Relaxed structures from a DFT study of Ru(CO) adsorbed on Ru(10-11)

They can include metastable forms and reference structures, such as a clean host or a free molecule. Learned potentials proposed many of the starting structures, and made any amorphous part.

A slab (CORu57), relaxed in rev-vdW-DF2 with the first 28 atoms held:
59
Lattice="9.7555 0 0 -4.8777 9.4871 0 0 0 25" pbc="T T F"
Ru 3.493 0 6
Ru 8.371 1.355 6
Ru 3.493 2.711 6
Ru -1.385 4.066 6
Ru 3.493 5.421 6
Ru -1.385 6.777 6
Ru 3.493 8.132 6
Ru 0.866 0 6.343
Ru 5.743 1.355 6.343
Ru 0.866 2.711 6.343
Ru 5.744 4.066 6.343
Ru 0.866 5.421 6.343
Ru 5.744 6.777 6.343
Ru 0.866 8.132 6.343
Ru 7.241 0 8.058
Ru 2.363 1.355 8.058
Ru 7.241 2.711 8.058
Ru 2.363 4.066 8.058
Ru -2.515 5.421 8.058
Ru 2.363 6.777 8.058
Ru -2.515 8.132 8.058
Ru 4.614 0 8.401
Ru -0.264 1.355 8.401
Ru 4.614 2.711 8.401
Ru -0.264 4.066 8.401
Ru 4.614 5.421 8.401
Ru -0.264 6.777 8.401
Ru 4.614 8.132 8.401
Ru 6.106 1.365 10.134
Ru 1.232 5.426 10.133
Ru 1.232 0.002 10.156
Ru 1.209 2.71 10.153
Ru 6.092 4.081 10.152
Ru 6.108 6.786 10.156
Ru 1.246 8.136 10.173
Ru 8.357 0.025 10.469
Ru 3.473 1.36 10.473
Ru 8.342 2.716 10.496
Ru 3.465 4.07 10.493
Ru -1.403 5.428 10.474
Ru 3.478 6.76 10.467
Ru -1.399 8.136 10.49
Ru 5 2.719 12.138
Ru 0.125 4.074 12.138
Ru 5 5.432 12.148
Ru 5 8.133 12.13
Ru 4.983 0.043 12.193
Ru 0.121 1.351 12.15
Ru 0.103 6.749 12.193
Ru 7.216 1.402 12.425
Ru 2.325 2.713 12.422
Ru 7.207 4.074 12.424
Ru 2.339 5.395 12.423
Ru 2.357 0.078 12.491
Ru -2.52 6.707 12.498
Ru 2.369 8.136 12.52
Ru -1.114 8.14 13.966
C 0.999 8.231 13.952
O 0.745 8.236 15.164

A slab (CORu57), relaxed in rev-vdW-DF2 with the first 28 atoms held:
59
Lattice="9.7555 0 0 -4.8777 9.4871 0 0 0 25" pbc="T T F"
Ru 3.493 0 6
Ru 8.371 1.355 6
Ru 3.493 2.711 6
Ru -1.385 4.066 6
Ru 3.493 5.421 6
Ru -1.385 6.777 6
Ru 3.493 8.132 6
Ru 0.866 0 6.343
Ru 5.743 1.355 6.343
Ru 0.866 2.711 6.343
Ru 5.744 4.066 6.343
Ru 0.866 5.421 6.343
Ru 5.744 6.777 6.343
Ru 0.866 8.132 6.343
Ru 7.241 0 8.058
Ru 2.363 1.355 8.058
Ru 7.241 2.711 8.058
Ru 2.363 4.066 8.058
Ru -2.515 5.421 8.058
Ru 2.363 6.777 8.058
Ru -2.515 8.132 8.058
Ru 4.614 0 8.401
Ru -0.264 1.355 8.401
Ru 4.614 2.711 8.401
Ru -0.264 4.066 8.401
Ru 4.614 5.421 8.401
Ru -0.264 6.777 8.401
Ru 4.614 8.132 8.401
Ru 1.23 0.011 10.133
Ru 6.11 4.071 10.133
Ru 6.087 1.355 10.152
Ru 1.214 2.726 10.152
Ru 1.23 5.431 10.156
Ru 6.124 6.781 10.173
Ru 1.232 8.134 10.155
Ru 8.351 0.006 10.472
Ru 3.465 1.362 10.495
Ru 8.343 2.715 10.493
Ru 3.475 4.074 10.474
Ru -1.4 5.405 10.467
Ru 3.478 6.782 10.491
Ru -1.398 8.156 10.47
Ru 0.122 1.364 12.138
Ru 5.003 2.719 12.138
Ru 0.123 4.077 12.148
Ru 0.124 6.778 12.13
Ru 4.98 5.394 12.192
Ru 4.985 8.175 12.191
Ru 0.122 9.483 12.15
Ru 2.34 0.048 12.425
Ru 7.203 1.359 12.422
Ru 2.33 2.72 12.424
Ru 7.217 4.041 12.423
Ru 2.358 5.35 12.498
Ru -2.508 6.78 12.521
Ru 2.358 8.212 12.491
Ru 3.767 6.789 13.965
C 5.879 6.896 13.953
O 5.624 6.906 15.164

A slab (CORu57), relaxed in rev-vdW-DF2 with the first 28 atoms held:
59
Lattice="9.7555 0 0 -4.8777 9.4871 0 0 0 25" pbc="T T F"
Ru 3.493 0 6
Ru 8.371 1.355 6
Ru 3.493 2.711 6
Ru -1.385 4.066 6
Ru 3.493 5.421 6
Ru -1.385 6.777 6
Ru 3.493 8.132 6
Ru 0.866 0 6.343
Ru 5.743 1.355 6.343
Ru 0.866 2.711 6.343
Ru 5.744 4.066 6.343
Ru 0.866 5.421 6.343
Ru 5.744 6.777 6.343
Ru 0.866 8.132 6.343
Ru 7.241 0 8.058
Ru 2.363 1.355 8.058
Ru 7.241 2.711 8.058
Ru 2.363 4.066 8.058
Ru -2.515 5.421 8.058
Ru 2.363 6.777 8.058
Ru -2.515 8.132 8.058
Ru 4.614 0 8.401
Ru -0.264 1.355 8.401
Ru 4.614 2.711 8.401
Ru -0.264 4.066 8.401
Ru 4.614 5.421 8.401
Ru -0.264 6.777 8.401
Ru 4.614 8.132 8.401
Ru 6.124 1.348 10.144
Ru 6.125 4.094 10.148
Ru 1.238 8.14 10.127
Ru 1.227 0.013 10.159
Ru 1.229 2.715 10.151
Ru 1.211 5.42 10.154
Ru 6.103 6.784 10.156
Ru 3.491 9.469 10.45
Ru 3.47 1.333 10.475
Ru -1.396 2.724 10.504
Ru 3.467 4.086 10.456
Ru -1.395 5.436 10.475
Ru 3.467 6.782 10.488
Ru -1.406 8.141 10.493
Ru 0.139 1.353 12.134
Ru 4.987 2.732 12.11
Ru 5 5.443 12.135
Ru 0.133 6.784 12.139
Ru 5.007 8.143 12.145
Ru 0.133 4.071 12.157
Ru 0.109 9.485 12.215
Ru 2.337 5.42 12.419
Ru -2.547 6.775 12.434
Ru 2.325 8.145 12.419
Ru 7.248 1.344 12.48
Ru 2.378 2.759 12.499
Ru 7.203 4.076 12.532
Ru -2.513 9.415 12.511
C 6.235 2.654 13.771
Ru 3.861 1.433 13.94
O 5.745 2.39 14.887

A slab (CORu57), relaxed in rev-vdW-DF2 with the first 28 atoms held:
59
Lattice="9.7555 0 0 -4.8777 9.4871 0 0 0 25" pbc="T T F"
Ru 3.493 0 6
Ru 8.371 1.355 6
Ru 3.493 2.711 6
Ru -1.385 4.066 6
Ru 3.493 5.421 6
Ru -1.385 6.777 6
Ru 3.493 8.132 6
Ru 0.866 0 6.343
Ru 5.743 1.355 6.343
Ru 0.866 2.711 6.343
Ru 5.744 4.066 6.343
Ru 0.866 5.421 6.343
Ru 5.744 6.777 6.343
Ru 0.866 8.132 6.343
Ru 7.241 0 8.058
Ru 2.363 1.355 8.058
Ru 7.241 2.711 8.058
Ru 2.363 4.066 8.058
Ru -2.515 5.421 8.058
Ru 2.363 6.777 8.058
Ru -2.515 8.132 8.058
Ru 4.614 0 8.401
Ru -0.264 1.355 8.401
Ru 4.614 2.711 8.401
Ru -0.264 4.066 8.401
Ru 4.614 5.421 8.401
Ru -0.264 6.777 8.401
Ru 4.614 8.132 8.401
Ru 1.216 0.003 10.146
Ru 6.095 1.367 10.148
Ru 1.236 2.713 10.134
Ru 1.233 8.142 10.136
Ru 6.106 4.075 10.155
Ru 1.237 5.427 10.153
Ru 6.106 6.783 10.154
Ru 8.35 0.01 10.485
Ru 3.473 1.358 10.486
Ru 8.35 2.718 10.482
Ru 3.483 4.067 10.486
Ru -1.4 5.427 10.493
Ru 3.484 6.785 10.485
Ru -1.406 8.134 10.482
Ru 0.137 1.37 12.14
Ru 5.011 2.717 12.143
Ru 5.032 5.423 12.129
Ru 5.006 8.136 12.143
Ru 0.135 9.485 12.14
Ru 0.142 4.06 12.168
Ru 0.141 6.79 12.169
Ru 2.331 0.015 12.417
Ru 7.213 1.354 12.422
Ru 2.341 2.718 12.428
Ru 2.356 5.429 12.434
Ru 2.338 8.14 12.429
Ru 7.255 3.966 12.519
Ru -2.504 6.893 12.516
Ru -1.228 5.433 13.99
C -2.486 5.505 15.416
O 6.466 5.549 16.246
